Relaxed structures from a DFT study of these cases:
- bulk monoclinic (P21/c) HfO2; clamped to the polar phase's lattice in its (001) plane, twofold axis a along the polar phase's long axis
- bulk fluorite-type CoSi2; stress-free
- a shorted capacitor of monoclinic (P21/c) HfO2 (001) between Si-ended CoSi2(001) electrodes; 8 cation planes thick, clamped to the polar phase's lattice, twofold axis a along the polar phase's long axis, fluorite-type CoSi2 strained to fit the film, abrupt single-domain model

They can include metastable forms, forms that only their symmetry keeps from distorting, and reference structures, such as a clean host or a free molecule. Many lattices were held, and may come from another functional. Learned potentials proposed many of the starting structures, and made any amorphous part.

The film's bulk crystal (HfO2), relaxed in r2SCAN+rVV10 with the lattice of its (001) plane held:
{"group": "P2_1/c", "cell": {"a": 5.012, "b": 5.221, "c": 5.23, "beta": 98.71}, "sites": [["Hf", "4e", 0.278, 0.0416, 0.2091], ["O", "4e", 0.0795, 0.1495, 0.8304], ["O", "4e", 0.444, 0.7396, 0.9825]]}

A periodic stack of film and electrode (6 Co, 16 Hf, 32 O and 16 Si atoms), relaxed in r2SCAN+rVV10 with its third lattice vector free:
70
Lattice="0 5.0118 0 -5.2214 0 0 -0.093 -0.5521 31.7328" pbc="T T T"
Hf -2.391 2.371 0.046
O -3.65 3.892 0.521
O -1.287 0.85 0.983
O -3.936 1.271 1.373
O -1.548 3.207 1.837
Hf -2.814 4.786 2.293
Hf -0.183 1.964 2.69
O -4.225 3.584 3.089
O -1.301 0.421 3.653
O -3.837 0.901 3.947
O -0.89 2.721 4.57
Hf -4.962 4.388 4.915
Hf -2.362 1.545 5.325
O -3.477 3.223 5.652
O -1.241 0.002 6.299
O -3.938 0.509 6.546
O -1.711 2.283 7.229
Hf -2.81 3.982 7.527
Hf -0.196 1.134 7.942
O -4.331 2.838 8.235
O -1.324 4.604 8.922
O -3.845 0.106 9.156
O -0.839 1.873 9.843
Hf -4.974 3.576 10.136
Hf -2.359 0.728 10.552
O -3.458 2.427 10.849
O -1.232 4.201 11.532
O -3.928 4.708 11.779
O -1.693 1.486 12.427
Hf -2.807 3.165 12.753
Hf -0.208 0.321 13.163
O -4.28 1.988 13.508
O -1.332 3.807 14.131
O -3.868 4.287 14.425
O -0.944 1.124 14.99
Hf -4.987 2.743 15.388
Hf -2.356 -0.08 15.785
O -3.622 1.499 16.241
O -1.236 3.434 16.706
O -3.884 3.855 17.094
O -1.52 0.812 17.558
Hf -2.782 2.332 18.033
Hf -0.152 4.62 18.375
O -3.963 0.97 19.02
O -1.372 3.234 19.188
Si -4.053 3.448 20.742
Si -3.707 1.036 20.761
Si -1.18 0.656 20.87
Si -1.578 3.062 20.881
Co -5.22 2.081 22.077
Co -2.655 4.565 22.085
Si -3.936 0.821 23.534
Si -1.319 0.811 23.514
Si -3.944 3.327 23.525
Si -1.324 3.319 23.547
Co -2.63 2.069 24.906
Co -5.241 4.576 24.906
Si -3.936 0.821 26.265
Si -1.315 0.813 26.288
Si -3.942 3.33 26.297
Si -1.327 3.319 26.276
Co -2.606 -0.424 27.726
Co -5.262 2.062 27.735
Si -3.68 1.081 28.93
Si -4.085 3.49 28.942
Si -1.202 0.689 29.067
Si -1.564 3.097 29.051
O -3.889 0.911 30.622
O -1.298 3.175 30.791
Hf -5.113 -0.471 31.436

A periodic stack of film and electrode (6 Co, 16 Hf, 32 O and 16 Si atoms), relaxed in r2SCAN+rVV10 with its third lattice vector free:
70
Lattice="0 5.0118 0 -5.2214 0 0 -2.5207 0.0147 31.0007" pbc="T T T"
O -1.864 0.914 0.648
O -4.475 1.606 0.65
O -1.207 3.561 1.234
O -3.817 3.973 1.232
Hf -5.014 2.594 2.484
Hf -2.403 4.94 2.483
O -0.652 0.894 3.175
O -3.262 1.629 3.174
O -1.349 3.563 3.744
O -3.96 3.971 3.744
Hf -2.75 2.606 5.007
Hf -5.361 4.928 5.007
O -1.895 0.894 5.689
O -4.506 1.628 5.689
O -1.198 3.56 6.266
O -3.809 3.973 6.266
Hf -5.016 2.604 7.525
Hf -2.405 4.931 7.525
O -5.87 0.893 8.205
O -3.259 1.63 8.205
O -1.346 3.561 8.785
O -3.957 3.974 8.785
Hf -2.751 2.603 10.042
Hf -5.362 4.933 10.042
O -1.901 0.888 10.716
O -4.511 1.637 10.716
O -1.2 3.559 11.306
O -3.81 3.977 11.306
Hf -5.01 2.613 12.56
Hf -2.399 4.925 12.56
O -5.851 0.881 13.211
O -3.24 1.645 13.211
O -1.332 3.554 13.83
O -3.943 3.983 13.83
Hf -2.755 2.581 15.06
Hf -5.366 4.957 15.06
O -1.908 0.869 15.699
O -4.518 1.659 15.7
O -6.44 3.544 16.378
O -3.828 3.995 16.382
Hf -4.955 2.717 17.608
Hf -2.341 4.82 17.613
O -6.175 1.19 18.211
O -3.567 1.336 18.217
Si -3.584 1.242 19.948
Si -6.204 1.272 19.948
Si -6.236 3.76 19.873
Si -3.63 3.772 19.872
Co -4.928 0.028 21.203
Co -2.318 2.499 21.202
Si -6.239 3.773 22.633
Si -3.623 3.768 22.633
Si -6.234 1.264 22.662
Si -3.626 1.267 22.666
Co -2.32 0.015 24.032
Co -4.932 2.516 24.032
Si -6.234 1.276 25.421
Si -3.62 1.26 25.428
Si -6.241 3.775 25.386
Si -3.635 3.771 25.375
Co -2.33 2.554 26.842
Co -4.937 4.997 26.845
Si -3.767 3.636 28.097
Si -6.367 3.898 28.09
Si -3.439 1.118 28.183
Si -6.052 1.418 28.188
O -3.865 3.626 29.772
O -6.478 3.93 29.765
Hf -5.271 2.639 30.979
Hf -2.659 4.922 30.977
